Relaxed point defects in Li4Ca4Sb3As (P-62m)

Each is one defect in a periodic cell, named by the atoms that it adds and removes. Nearby atoms may have rearranged, and its site needn't be the most stable one. Unless it was free, the lattice is the bulk crystal's, which may come from another functional.

Sb in place of one Ca atom (As9Ca35Li36Sb28, charge -3), relaxed in r2SCAN+rVV10:
108
Lattice="0 0 13.4089 14.9336 0 0 7.4668 12.9329 0" pbc="T T T"
Li 14.052 1.532 0.01
Sb 14.955 4.323 0.006
Li 12.947 6.478 0.001
Li 10.389 7.905 0.002
Li 17.823 8.05 0.009
Sb 7.489 8.594 0.004
Li 14.114 11.487 0.021
Li 9.174 12.772 0.013
Li 17.792 5.199 0.203
Li 6.482 1.738 0.315
Li 5.386 6.278 0.255
Sb 4.612 3.729 1.562
Ca 11.721 0.023 2.235
Ca 4.472 0.069 2.242
Ca 1.655 2.64 2.232
Ca 8.907 2.663 2.23
Ca 12.723 3.839 2.23
Ca 8.18 6.412 2.211
As 11.234 6.487 2.237
Ca 12.758 9.107 2.236
Ca 20.244 9.263 2.235
Ca 9.085 10.182 2.239
Ca 16.558 10.152 2.25
As 15.001 12.869 2.231
Sb 22.351 12.869 2.248
Ca 15.619 6.505 2.26
As 18.466 7.034 2.288
Li 3.066 4.883 4.06
Li 6.45 1.715 4.19
Li 5.418 6.502 4.335
Li 9.111 0.02 4.468
Li 14.033 1.536 4.466
Sb 11.16 2.195 4.465
Sb 14.953 4.315 4.452
Sb 7.462 4.359 4.472
Li 10.317 4.984 4.483
Li 12.924 6.462 4.46
Li 10.374 7.914 4.459
Li 17.805 8.026 4.518
Sb 7.483 8.594 4.465
Sb 14.918 8.629 4.501
Sb 11.245 10.755 4.473
Sb 18.653 10.831 4.516
Li 21.498 11.387 4.501
Li 14.105 11.488 4.459
Li 9.262 12.883 4.53
Sb 3.665 1.998 4.629
Ca 11.738 0.022 6.722
Ca 8.91 2.638 6.683
Ca 1.589 2.689 6.726
Ca 5.226 3.861 6.66
Ca 12.721 3.853 6.679
Ca 8.144 6.43 6.706
As 3.772 6.492 6.723
As 11.198 6.473 6.705
Ca 15.712 6.45 6.661
Ca 5.273 9.103 6.7
Ca 12.741 9.059 6.696
Ca 9.052 10.191 6.696
Ca 16.457 10.293 6.707
As 14.997 12.9 6.736
Sb 22.353 12.901 6.737
Ca 11.974 12.913 6.753
Li 14.018 1.542 8.927
Sb 11.175 2.194 8.925
Sb 14.929 4.35 8.92
Li 10.336 4.976 8.936
Li 12.939 6.468 8.926
Li 10.387 7.903 8.931
Li 17.833 7.94 8.937
Sb 7.477 8.586 8.943
Sb 14.957 8.583 8.92
Sb 11.239 10.722 8.923
Sb 18.665 10.744 8.944
Li 6.555 11.356 8.949
Li 14.159 11.409 8.91
Li 9.279 12.926 8.945
Li 16.629 12.909 8.929
Li 6.632 1.504 8.955
Sb 3.803 2.178 8.984
Sb 7.422 4.298 8.959
Li 2.935 5.01 8.962
Li 5.448 6.445 8.964
Ca 16.475 2.72 11.121
As 11.273 6.493 11.137
Ca 12.044 12.836 11.079
As 15.02 12.86 11.116
Ca 11.756 0.012 11.156
Ca 8.955 2.589 11.159
Ca 12.73 3.842 11.174
Ca 8.221 6.438 11.162
Ca 15.648 6.471 11.19
As 18.629 6.495 11.18
Ca 5.264 9.055 11.206
Ca 12.764 9.072 11.168
Ca 9.062 10.184 11.179
Ca 16.465 10.266 11.167
Sb 22.378 12.907 11.152
Ca 5.207 3.899 11.418
Sb 3.611 1.783 13.207
Sb 7.738 4.368 13.309
Li 10.427 4.973 13.332
Li 9.12 0.008 13.405
Sb 11.207 2.169 13.406
Sb 14.932 8.624 13.399
Sb 11.252 10.73 13.399
Sb 18.655 10.819 13.372
Li 21.487 11.378 13.383

Sb in place of one Ca atom (As9Ca35Li36Sb28, charge -5), loosely relaxed in r2SCAN+rVV10:
108
Lattice="0 0 13.4089 14.9336 0 0 7.4668 12.9329 0" pbc="T T T"
Li 9.054 0.03 0.005
Li 14.069 1.52 0.016
Sb 14.944 4.308 0.011
Li 10.366 7.873 0.023
Sb 7.482 8.561 0.004
Li 14.091 11.535 0.008
Li 3.022 5.091 0.326
Li 5.458 6.376 0.267
Li 6.239 2.136 0.722
Ca 4.406 0.012 2.233
Ca 8.934 2.656 2.233
Ca 1.822 2.755 2.228
Ca 12.731 3.812 2.234
Sb 5.021 4.409 2.208
Ca 8.054 6.264 2.234
As 11.239 6.46 2.232
Ca 15.487 6.524 2.234
As 18.146 7.298 2.238
Ca 12.731 9.101 2.232
Ca 20.194 9.187 2.234
Ca 16.541 10.111 2.235
Ca 9.059 10.154 2.233
Sb 7.481 12.896 2.234
As 14.946 12.912 2.233
Ca 19.229 12.926 2.236
Li 6.228 2.165 3.718
Li 3.025 5.078 4.133
Li 5.457 6.364 4.185
Li 14.073 1.523 4.449
Li 10.365 7.874 4.442
Li 9.051 0.034 4.463
Sb 11.21 2.149 4.469
Sb 14.947 4.309 4.455
Li 10.415 4.933 4.549
Li 12.921 6.464 4.485
Li 17.735 8.058 4.534
Sb 7.482 8.562 4.464
Sb 14.865 8.647 4.524
Sb 11.221 10.717 4.476
Sb 18.647 10.82 4.515
Li 6.57 11.367 4.477
Li 14.09 11.535 4.461
Li 9.25 12.839 4.532
Sb 3.63 1.931 4.621
Sb 7.759 4.306 4.645
Ca 5.25 3.88 6.523
Ca 8.929 2.515 6.739
Ca 1.601 2.684 6.709
Ca 12.742 3.811 6.688
Ca 8.225 6.404 6.726
Ca 15.671 6.437 6.664
As 11.274 6.472 6.735
As 18.656 6.465 6.701
Ca 5.259 9.035 6.664
Ca 12.732 9.089 6.722
Ca 9.047 10.177 6.693
Ca 16.459 10.258 6.709
Ca 12.01 12.908 6.728
Ca 19.225 12.922 6.719
Sb 22.365 12.89 6.737
As 15.016 12.8 6.805
Li 6.627 1.45 8.941
Li 14.04 1.518 8.941
Sb 3.826 2.188 8.942
Sb 11.197 2.164 8.941
Sb 7.416 4.262 8.938
Sb 14.942 4.31 8.939
Li 10.345 4.939 8.938
Li 2.934 4.985 8.942
Li 5.453 6.412 8.939
Li 12.96 6.451 8.933
Li 10.404 7.893 8.937
Li 17.828 7.907 8.937
Sb 7.48 8.568 8.938
Sb 14.958 8.559 8.933
Sb 11.222 10.743 8.934
Sb 18.678 10.699 8.936
Li 6.552 11.329 8.936
Li 14.152 11.384 8.936
Li 16.631 12.824 8.938
Li 9.292 12.929 8.94
Ca 8.927 2.515 11.14
Ca 8.231 6.399 11.15
As 11.269 6.481 11.133
Ca 12.734 9.091 11.15
As 15.017 12.797 11.071
Ca 12.014 12.905 11.147
Sb 22.363 12.876 11.142
Ca 1.595 2.677 11.17
Ca 12.735 3.821 11.186
Ca 15.67 6.439 11.211
As 18.653 6.475 11.174
Ca 5.263 9.041 11.21
Ca 9.054 10.167 11.181
Ca 16.461 10.252 11.165
Ca 19.225 12.919 11.156
Ca 5.243 3.888 11.37
Sb 3.623 1.915 13.247
Sb 7.761 4.306 13.233
Li 10.415 4.932 13.334
Li 17.737 8.061 13.347
Li 9.247 12.829 13.338
Sb 11.21 2.145 13.407
Li 12.923 6.468 13.39
Sb 14.865 8.646 13.353
Sb 11.223 10.715 13.398
Sb 18.65 10.82 13.361
Li 6.571 11.363 13.401

Sb in place of one Ca atom (As9Ca35Li36Sb28, charge -2, atomic moments summing to 0.4 μB), loosely relaxed in r2SCAN+rVV10:
108
Lattice="0 0 13.4089 14.9336 0 0 7.4668 12.9329 0" pbc="T T T"
Li 14.029 1.556 0.013
Sb 11.155 2.176 0.002
Sb 14.941 4.325 0.021
Li 10.376 7.927 0.006
Sb 7.483 8.596 0.001
Sb 11.244 10.783 0.003
Li 14.118 11.433 0.018
Li 9.26 12.911 0.024
Li 16.616 12.895 -0.001
Li 6.583 1.556 0.104
Li 3.015 5.019 0.232
Li 5.441 6.418 0.155
Sb 5.266 3.423 2.109
Ca 11.714 0.016 2.23
Ca 4.567 0.101 2.24
Ca 8.765 2.587 2.211
Ca 12.683 3.837 2.227
Ca 8.16 6.412 2.207
As 11.206 6.496 2.226
Ca 15.591 6.511 2.237
As 18.454 6.899 2.242
Ca 12.752 9.116 2.232
Ca 20.208 9.195 2.228
Ca 16.551 10.109 2.232
Ca 9.064 10.214 2.234
As 15.055 12.744 2.227
Sb 22.369 12.925 2.237
Ca 1.651 2.705 2.26
Li 6.522 1.571 4.3
Li 3.001 4.999 4.274
Li 5.408 6.462 4.303
Sb 11.126 2.191 4.448
Li 10.315 4.98 4.439
Li 10.363 7.928 4.448
Li 14.115 11.432 4.449
Li 14.009 1.551 4.457
Sb 7.434 4.328 4.482
Sb 14.928 4.327 4.454
Li 12.907 6.468 4.464
Li 17.789 8.005 4.482
Sb 7.478 8.593 4.455
Sb 14.905 8.615 4.502
Sb 11.244 10.771 4.458
Sb 18.653 10.797 4.504
Li 21.494 11.392 4.479
Li 9.258 12.901 4.497
Li 16.6 12.903 4.451
Sb 3.678 2.065 4.614
Ca 11.745 0.023 6.706
Ca 8.926 2.616 6.678
Ca 1.564 2.705 6.709
Ca 12.695 3.84 6.68
Ca 5.226 3.865 6.691
As 3.744 6.47 6.695
Ca 8.155 6.454 6.691
As 11.188 6.472 6.696
Ca 15.67 6.464 6.679
Ca 5.267 9.093 6.687
Ca 12.725 9.072 6.7
Ca 9.045 10.214 6.685
Ca 16.44 10.289 6.703
Ca 11.952 12.925 6.717
As 14.975 12.905 6.721
Sb 22.35 12.92 6.717
Li 1.802 0.013 8.924
Li 6.619 1.479 8.937
Li 14.028 1.555 8.934
Sb 11.166 2.189 8.933
Sb 7.454 4.308 8.912
Sb 14.92 4.347 8.932
Li 2.9 5.016 8.936
Li 10.33 4.982 8.938
Li 5.452 6.469 8.932
Li 12.927 6.47 8.938
Li 10.372 7.922 8.929
Li 17.819 7.944 8.935
Sb 7.475 8.601 8.931
Sb 14.944 8.597 8.927
Sb 18.652 10.749 8.939
Sb 11.231 10.761 8.934
Li 14.108 11.429 8.926
Li 21.495 11.378 8.941
Li 16.619 12.914 8.934
Sb 3.768 2.171 8.956
As 14.965 12.895 11.149
Sb 0.015 0.012 11.17
Ca 11.78 0.019 11.163
Ca 8.944 2.605 11.163
Ca 16.508 2.756 11.162
Ca 12.7 3.848 11.184
Ca 5.264 3.888 11.182
Ca 8.211 6.449 11.156
As 3.734 6.459 11.18
As 11.24 6.507 11.151
Ca 15.657 6.474 11.194
Ca 5.266 9.067 11.185
Ca 12.745 9.091 11.164
Ca 9.052 10.203 11.181
Ca 16.438 10.283 11.167
Ca 11.955 12.923 11.154
Sb 3.734 2.118 13.322
Sb 7.569 4.345 13.294
Li 10.353 4.969 13.361
Li 12.918 6.475 13.398
Li 17.797 7.997 13.397
Sb 14.909 8.619 13.379
Sb 18.663 10.792 13.363
Li 21.505 11.395 13.392

Sb in place of one Ca atom (As9Ca35Li36Sb28, charge -4, atomic moments summing to 0.3 μB), relaxed in r2SCAN+rVV10:
108
Lattice="0 0 13.4089 14.9336 0 0 7.4668 12.9329 0" pbc="T T T"
Li 14.033 1.516 0.008
Sb 11.191 2.125 0.007
Sb 14.904 4.309 0.011
Li 10.385 7.905 0.011
Li 17.737 7.994 0.004
Sb 7.489 8.56 0.005
Li 6.563 11.351 0.002
Li 14.087 11.496 0.013
Li 16.545 12.93 0.02
Li 5.437 6.503 0.186
Li 3.131 5.006 0.304
Li 6.408 1.824 0.431
Sb 5.581 4.353 1.769
Ca 4.391 0.029 2.233
Ca 8.898 2.649 2.234
Ca 1.635 2.714 2.21
Ca 12.689 3.815 2.238
Ca 8.188 6.323 2.235
As 11.266 6.49 2.239
Ca 15.465 6.512 2.24
Ca 12.732 9.131 2.241
Ca 9.056 10.17 2.238
Sb 7.459 12.896 2.24
As 14.945 12.876 2.23
Ca 19.21 12.917 2.247
As 18.235 7.015 2.286
Ca 20.177 9.127 2.25
Ca 16.521 10.121 2.254
Li 6.269 2.165 3.693
Li 5.516 6.265 4.01
Li 2.937 5.055 4.284
Li 9.043 0.035 4.47
Li 14.035 1.533 4.462
Sb 3.659 2.135 4.517
Sb 11.18 2.147 4.479
Sb 14.912 4.318 4.466
Li 12.91 6.475 4.496
Li 10.378 7.905 4.465
Li 17.74 8.004 4.526
Sb 7.481 8.557 4.46
Sb 14.864 8.645 4.522
Sb 11.214 10.775 4.479
Sb 18.645 10.784 4.509
Li 6.568 11.361 4.482
Li 14.08 11.531 4.473
Li 9.254 12.93 4.507
Li 10.391 4.943 4.57
Sb 7.721 4.328 4.664
Ca 5.278 3.884 6.632
Ca 4.502 0.044 6.688
Ca 1.6 2.739 6.719
Ca 12.716 3.816 6.706
As 18.613 6.43 6.725
As 11.272 6.494 6.742
Ca 15.622 6.453 6.696
Ca 5.242 8.994 6.665
Ca 12.734 9.121 6.73
Ca 9.04 10.201 6.694
Ca 16.45 10.26 6.716
Ca 19.227 12.907 6.711
Sb 22.381 12.929 6.724
Ca 8.93 2.509 6.764
Ca 8.23 6.42 6.75
As 14.979 12.809 6.803
Li 1.812 0.012 8.942
Li 14.029 1.525 8.948
Sb 11.196 2.14 8.942
Li 10.414 7.921 8.936
Li 17.811 7.905 8.948
Sb 7.472 8.576 8.933
Sb 14.95 8.576 8.948
Sb 18.674 10.699 8.935
Sb 11.216 10.782 8.928
Li 6.551 11.341 8.925
Li 14.115 11.404 8.942
Li 16.614 12.816 8.94
Li 6.6 1.453 8.966
Sb 3.803 2.195 8.963
Sb 7.422 4.269 8.974
Sb 14.92 4.32 8.955
Li 10.338 4.941 8.979
Li 2.913 4.992 8.969
Li 5.446 6.413 8.975
Li 12.947 6.472 8.951
Ca 8.948 2.472 11.113
Ca 8.274 6.422 11.131
As 11.29 6.534 11.143
As 14.977 12.799 11.117
Sb 22.349 12.872 11.147
Ca 1.565 2.688 11.18
Ca 12.686 3.831 11.191
Ca 15.65 6.443 11.22
As 18.643 6.488 11.193
Ca 5.267 9.053 11.203
Ca 12.751 9.133 11.158
Ca 9.054 10.175 11.172
Ca 16.466 10.246 11.178
Ca 11.96 12.921 11.166
Ca 19.222 12.897 11.173
Ca 5.239 3.91 11.41
Sb 7.811 4.288 13.218
Sb 3.591 1.954 13.311
Li 10.448 4.947 13.328
Li 9.22 12.835 13.343
Li 12.923 6.49 13.391
Sb 14.884 8.638 13.381
Sb 11.216 10.734 13.407
Sb 18.648 10.775 13.396

Li in place of one As atom (As8Ca36Li37Sb27, charge -2, atomic moments summing to 0.5 μB), relaxed in r2SCAN+rVV10:
108
Lattice="0 0 13.4089 14.9336 0 0 7.4668 12.9329 0" pbc="T T T"
Li 2.9 5.002 0.006
Li 5.458 6.451 0.015
Li 12.925 6.479 0.014
Li 10.368 7.926 0.005
Ca 11.615 -0.001 2.226
Ca 8.988 2.599 2.228
Ca 16.507 2.741 2.229
Ca 5.334 3.708 2.231
Ca 12.717 3.837 2.229
As 3.747 6.435 2.23
Ca 8.183 6.436 2.231
As 11.214 6.494 2.23
Ca 15.649 6.496 2.23
Ca 5.25 9.093 2.229
Ca 12.801 9.222 2.231
Ca 9.041 10.186 2.229
Ca 16.453 10.332 2.228
Ca 11.809 12.931 2.233
Li 14.946 12.931 2.229
Sb 22.381 12.929 2.227
Li 5.457 6.451 4.445
Li 12.924 6.48 4.445
Li 9.253 -0.001 4.496
Li 6.565 1.527 4.527
Li 14.033 1.557 4.459
Sb 3.713 2.189 4.498
Sb 11.218 2.203 4.498
Sb 7.476 4.332 4.489
Sb 14.934 4.352 4.464
Li 2.899 5.002 4.452
Li 10.355 4.985 4.47
Li 10.366 7.927 4.453
Li 17.823 7.944 4.468
Sb 7.465 8.578 4.463
Sb 14.943 8.597 4.49
Sb 11.178 10.74 4.499
Sb 18.684 10.726 4.497
Li 6.564 11.372 4.459
Li 14.03 11.401 4.526
Li 9.24 12.931 4.472
Ca 8.961 2.606 6.682
Ca 16.498 2.737 6.705
Ca 5.261 3.861 6.696
Ca 12.72 3.852 6.701
Ca 8.184 6.442 6.699
As 3.736 6.452 6.712
As 11.202 6.474 6.711
Ca 15.652 6.489 6.699
Ca 5.253 9.076 6.701
Ca 12.728 9.066 6.697
Ca 9.031 10.191 6.705
Ca 16.427 10.324 6.681
Sb 7.475 12.93 6.708
Ca 11.905 12.931 6.684
As 14.928 12.931 6.73
Ca 19.268 12.931 6.699
Li 9.14 -0.001 8.935
Li 6.61 1.475 8.933
Li 14.034 1.553 8.932
Sb 3.759 2.168 8.934
Sb 11.174 2.174 8.933
Sb 7.471 4.304 8.936
Sb 14.932 4.349 8.934
Li 2.899 5.011 8.934
Li 10.341 4.976 8.934
Li 5.449 6.455 8.933
Li 12.916 6.474 8.933
Li 10.366 7.918 8.934
Li 17.809 7.953 8.935
Sb 7.464 8.58 8.935
Sb 14.94 8.626 8.936
Sb 11.226 10.762 8.934
Sb 18.64 10.755 8.934
Li 21.5 11.376 8.933
Li 14.076 11.454 8.933
Li 9.272 12.931 8.934
As 14.93 12.931 11.138
Ca 8.962 2.607 11.187
Ca 16.499 2.738 11.164
Ca 5.262 3.862 11.172
Ca 12.72 3.855 11.165
Ca 8.184 6.442 11.17
As 3.735 6.453 11.157
As 11.201 6.474 11.157
Ca 15.651 6.489 11.17
Ca 5.253 9.074 11.165
Ca 12.728 9.066 11.171
Ca 9.032 10.19 11.164
Ca 16.428 10.323 11.187
Sb 7.476 12.931 11.155
Ca 11.906 12.931 11.183
Ca 19.269 12.931 11.168
Li 6.569 1.528 13.341
Li 14.034 11.4 13.343
Li 14.033 1.558 13.406
Sb 3.717 2.187 13.371
Sb 11.221 2.205 13.367
Sb 7.475 4.332 13.382
Sb 14.935 4.353 13.405
Li 10.356 4.986 13.398
Li 17.823 7.943 13.399
Sb 7.467 8.578 13.407
Sb 14.942 8.597 13.38
Sb 11.182 10.741 13.372
Sb 18.687 10.724 13.366
Li 6.565 11.371 13.406
Li 9.242 12.931 13.393
Li 16.724 12.931 13.369

Li in place of one As atom (As8Ca36Li37Sb27, charge -4), relaxed in r2SCAN+rVV10:
108
Lattice="0 0 13.4089 14.9336 0 0 7.4668 12.9329 0" pbc="T T T"
Li 14.022 1.559 0.007
Sb 14.934 4.341 0.003
Li 2.9 4.991 0.013
Li 10.349 4.987 0.004
Li 5.466 6.454 0.025
Li 12.934 6.475 0.025
Li 10.367 7.937 0.012
Li 17.815 7.941 0.005
Sb 7.463 8.586 0.002
Li 21.488 11.368 0.007
Ca 8.919 2.556 2.236
Ca 1.585 2.721 2.235
Ca 5.377 3.665 2.235
Ca 12.707 3.836 2.235
As 3.755 6.421 2.236
Ca 8.188 6.428 2.236
As 11.223 6.507 2.236
Ca 15.653 6.496 2.236
Ca 20.168 9.096 2.235
Ca 12.839 9.264 2.235
Ca 9.055 10.205 2.234
Ca 16.391 10.378 2.235
Ca 11.957 12.93 2.23
Li 14.912 12.931 2.237
Ca 19.049 12.925 2.235
Sb 22.356 12.93 2.233
Li 2.904 4.99 4.447
Li 5.463 6.452 4.444
Li 12.931 6.478 4.444
Li 10.37 7.938 4.447
Li 6.577 1.531 4.513
Li 14.024 1.557 4.466
Sb 3.714 2.187 4.509
Sb 11.211 2.205 4.507
Sb 14.937 4.341 4.468
Sb 7.486 4.362 4.51
Li 10.352 4.982 4.466
Li 17.818 7.945 4.463
Sb 7.464 8.587 4.466
Sb 14.953 8.568 4.512
Sb 11.181 10.741 4.508
Sb 18.678 10.721 4.507
Li 14.045 11.4 4.517
Li 21.49 11.369 4.465
Li 9.258 12.931 4.46
Li 16.661 12.931 4.509
Ca 8.934 2.587 6.678
Ca 16.502 2.727 6.707
Ca 5.267 3.863 6.697
Ca 12.722 3.856 6.7
As 3.744 6.446 6.724
Ca 8.193 6.448 6.706
As 11.211 6.48 6.723
Ca 15.66 6.477 6.705
Ca 5.247 9.076 6.7
Ca 12.73 9.066 6.697
Ca 9.036 10.2 6.706
Ca 16.409 10.344 6.679
Sb 7.471 12.93 6.716
Ca 11.947 12.929 6.676
Ca 19.26 12.925 6.696
As 14.942 12.928 6.768
Li 6.624 1.471 8.946
Li 14.025 1.551 8.935
Sb 3.765 2.161 8.94
Sb 11.17 2.176 8.94
Sb 7.475 4.31 8.937
Sb 14.935 4.34 8.939
Li 2.903 4.998 8.947
Li 10.339 4.973 8.94
Li 5.456 6.457 8.94
Li 12.922 6.471 8.941
Li 10.368 7.928 8.948
Li 17.807 7.953 8.941
Sb 7.464 8.588 8.941
Sb 14.942 8.616 8.94
Sb 11.233 10.765 8.942
Sb 18.637 10.751 8.938
Li 21.491 11.376 8.936
Li 14.091 11.455 8.947
Li 9.281 12.93 8.942
Li 16.607 12.93 8.932
As 14.963 12.931 11.108
Ca 8.935 2.597 11.2
Ca 16.498 2.725 11.173
Ca 5.263 3.874 11.182
Ca 12.721 3.853 11.176
Ca 8.192 6.447 11.175
As 3.737 6.454 11.156
As 11.202 6.469 11.157
Ca 15.66 6.474 11.175
Ca 5.244 9.079 11.176
Ca 12.723 9.051 11.182
Ca 9.033 10.203 11.174
Ca 16.409 10.337 11.2
Ca 11.96 12.929 11.203
Ca 19.246 12.924 11.184
Sb 22.394 12.93 11.163
Li 9.181 0 13.365
Li 6.573 1.536 13.372
Sb 3.719 2.19 13.366
Sb 11.214 2.211 13.373
Sb 7.479 4.36 13.372
Sb 14.945 8.57 13.364
Sb 11.188 10.738 13.365
Sb 18.679 10.717 13.374
Li 14.039 11.388 13.371
Li 9.257 12.929 13.404

Li in place of one As atom (As8Ca36Li37Sb27, charge -1, atomic moments summing to 0.2 μB), relaxed in r2SCAN+rVV10:
108
Lattice="0 0 13.4089 14.9336 0 0 7.4668 12.9329 0" pbc="T T T"
Li 2.902 5.003 0.007
Li 5.453 6.444 0.017
Li 12.92 6.485 0.017
Li 10.368 7.924 0.006
Li 7.432 0 2.227
Ca 1.581 2.739 2.228
Ca 9.013 2.673 2.233
Ca 5.317 3.734 2.231
Ca 12.718 3.842 2.229
As 3.745 6.438 2.231
Ca 8.182 6.446 2.229
As 11.212 6.49 2.231
Ca 15.65 6.482 2.229
Ca 5.25 9.088 2.229
Ca 12.781 9.194 2.233
Ca 9.047 10.19 2.227
Ca 16.48 10.257 2.233
Ca 11.807 12.929 2.216
Ca 19.139 12.931 2.227
Sb 22.386 12.931 2.226
Li 5.454 6.447 4.444
Li 12.921 6.482 4.444
Li 1.778 -0.001 4.472
Li 14.039 1.553 4.462
Sb 3.727 2.176 4.487
Sb 11.21 2.184 4.488
Sb 7.479 4.336 4.489
Sb 14.933 4.349 4.462
Li 2.903 5.002 4.452
Li 10.357 4.994 4.477
Li 10.369 7.926 4.452
Li 17.824 7.934 4.477
Sb 7.462 8.58 4.462
Sb 14.944 8.592 4.489
Sb 18.677 10.745 4.487
Sb 11.193 10.752 4.488
Li 6.571 11.378 4.462
Li 9.251 -0.001 4.562
Li 6.568 1.55 4.558
Li 14.034 11.378 4.558
Ca 8.974 2.618 6.699
Ca 16.508 2.737 6.707
Ca 5.251 3.861 6.702
Ca 12.72 3.852 6.702
As 3.734 6.455 6.709
Ca 8.184 6.452 6.704
As 11.2 6.474 6.708
Ca 15.652 6.475 6.704
Ca 5.252 9.078 6.702
Ca 12.715 9.068 6.701
Ca 9.041 10.193 6.706
Ca 16.441 10.311 6.699
Sb 7.479 12.931 6.709
Ca 11.89 12.93 6.699
As 14.933 12.931 6.727
Ca 19.272 12.931 6.71
Li 6.607 1.483 8.93
Li 14.04 1.555 8.935
Sb 3.757 2.168 8.935
Sb 11.182 2.176 8.933
Sb 7.469 4.313 8.934
Sb 14.929 4.349 8.936
Li 2.899 5.016 8.936
Li 10.343 4.979 8.935
Li 5.447 6.457 8.935
Li 12.914 6.473 8.935
Li 10.365 7.913 8.936
Li 17.811 7.95 8.935
Sb 7.46 8.581 8.936
Sb 14.934 8.617 8.935
Sb 11.224 10.759 8.935
Sb 18.65 10.755 8.933
Li 6.573 11.375 8.935
Li 14.073 11.445 8.93
Li 9.268 12.932 8.936
Li 16.618 12.932 8.927
As 14.937 12.931 11.101
Ca 8.969 2.613 11.166
Ca 16.506 2.738 11.163
Ca 5.252 3.857 11.168
Ca 12.717 3.854 11.167
Ca 8.183 6.448 11.169
As 3.734 6.454 11.161
As 11.2 6.475 11.161
Ca 15.65 6.48 11.169
Ca 5.249 9.077 11.167
Ca 12.717 9.071 11.168
Ca 9.04 10.192 11.163
Ca 16.436 10.317 11.167
Sb 7.472 12.931 11.157
Ca 11.895 12.929 11.17
Ca 19.263 12.931 11.161
Li 6.557 1.509 13.314
Li 14.023 11.419 13.313
Li 16.694 12.931 13.317
Li 14.035 1.554 13.403
Sb 3.724 2.183 13.377
Sb 11.204 2.187 13.379
Sb 7.477 4.326 13.385
Sb 14.929 4.352 13.407
Li 10.355 4.993 13.394
Li 17.823 7.936 13.393
Sb 7.459 8.577 13.406
Sb 14.942 8.604 13.386
Sb 11.191 10.744 13.378
Sb 18.672 10.743 13.379
Li 6.567 11.376 13.403
Li 9.241 12.931 13.388

Li in place of one As atom (As8Ca36Li37Sb27, charge -3, atomic moments summing to 0.3 μB), relaxed in r2SCAN+rVV10:
108
Lattice="0 0 13.4089 14.9336 0 0 7.4668 12.9329 0" pbc="T T T"
Li 14.029 1.558 0.003
Sb 14.936 4.341 0.004
Li 2.902 4.995 0.016
Li 10.354 4.99 -0.001
Li 5.463 6.456 0.025
Li 12.932 6.473 0.025
Li 10.37 7.933 0.017
Li 17.82 7.938 0.001
Sb 7.465 8.588 0.004
Li 6.563 11.368 0.003
Ca 8.952 2.602 2.234
Ca 1.581 2.729 2.234
Ca 5.367 3.682 2.236
Ca 12.716 3.837 2.236
As 3.75 6.429 2.236
Ca 8.184 6.439 2.236
As 11.218 6.5 2.236
Ca 15.65 6.485 2.236
Ca 20.178 9.094 2.235
Ca 12.828 9.249 2.238
Ca 9.053 10.199 2.234
Ca 16.422 10.331 2.234
Ca 11.903 12.926 2.237
Li 14.912 12.931 2.236
Ca 19.066 12.926 2.233
Sb 22.368 12.929 2.234
Li 5.461 6.456 4.447
Li 12.929 6.473 4.447
Li 6.562 1.559 4.491
Li 14.028 1.555 4.464
Sb 3.714 2.191 4.503
Sb 11.214 2.204 4.5
Sb 14.936 4.339 4.468
Sb 7.479 4.362 4.503
Li 2.902 4.994 4.451
Li 10.354 4.987 4.471
Li 10.369 7.933 4.451
Li 17.82 7.94 4.469
Sb 7.465 8.589 4.469
Sb 14.946 8.566 4.504
Sb 11.179 10.736 4.505
Sb 18.68 10.722 4.499
Li 14.028 11.37 4.492
Li 21.494 11.371 4.464
Li 9.25 12.93 4.472
Li 16.681 12.931 4.484
Ca 8.95 2.604 6.675
Ca 16.5 2.729 6.709
Ca 12.723 3.849 6.702
Ca 5.262 3.866 6.699
As 3.74 6.453 6.723
Ca 8.189 6.454 6.707
As 11.205 6.472 6.722
Ca 15.657 6.468 6.708
Ca 5.25 9.08 6.703
Ca 12.723 9.064 6.699
Ca 9.039 10.2 6.71
Ca 16.421 10.326 6.675
Ca 11.933 12.927 6.676
As 14.949 12.929 6.732
Ca 19.246 12.928 6.697
Sb 22.396 12.929 6.717
Li 6.621 1.473 8.94
Li 14.026 1.549 8.938
Sb 3.765 2.161 8.94
Sb 11.17 2.175 8.937
Sb 7.474 4.311 8.94
Sb 14.932 4.338 8.937
Li 2.904 5.003 8.942
Li 10.341 4.974 8.939
Li 5.451 6.458 8.939
Li 12.919 6.471 8.939
Li 10.37 7.923 8.942
Li 17.808 7.952 8.94
Sb 7.464 8.589 8.937
Sb 14.941 8.619 8.939
Sb 11.233 10.765 8.94
Sb 18.637 10.751 8.939
Li 21.492 11.377 8.939
Li 14.087 11.454 8.939
Li 9.277 12.93 8.94
Li 16.606 12.931 8.94
As 14.956 12.931 11.144
Ca 8.951 2.608 11.202
Ca 16.501 2.731 11.171
Ca 5.26 3.867 11.179
Ca 12.723 3.853 11.173
As 3.737 6.455 11.157
Ca 8.189 6.455 11.173
As 11.203 6.47 11.157
Ca 15.656 6.469 11.172
Ca 5.252 9.076 11.173
Ca 12.722 9.063 11.18
Ca 9.04 10.199 11.172
Ca 16.419 10.323 11.203
Sb 7.467 12.93 11.162
Ca 11.936 12.927 11.204
Ca 19.249 12.929 11.181
Li 9.216 -0.001 13.388
Li 6.564 1.559 13.391
Sb 3.718 2.19 13.377
Sb 11.217 2.209 13.379
Sb 7.477 4.36 13.375
Sb 14.943 8.568 13.376
Sb 11.186 10.74 13.377
Sb 18.684 10.719 13.376
Li 14.032 11.368 13.391
Li 9.252 12.93 13.403
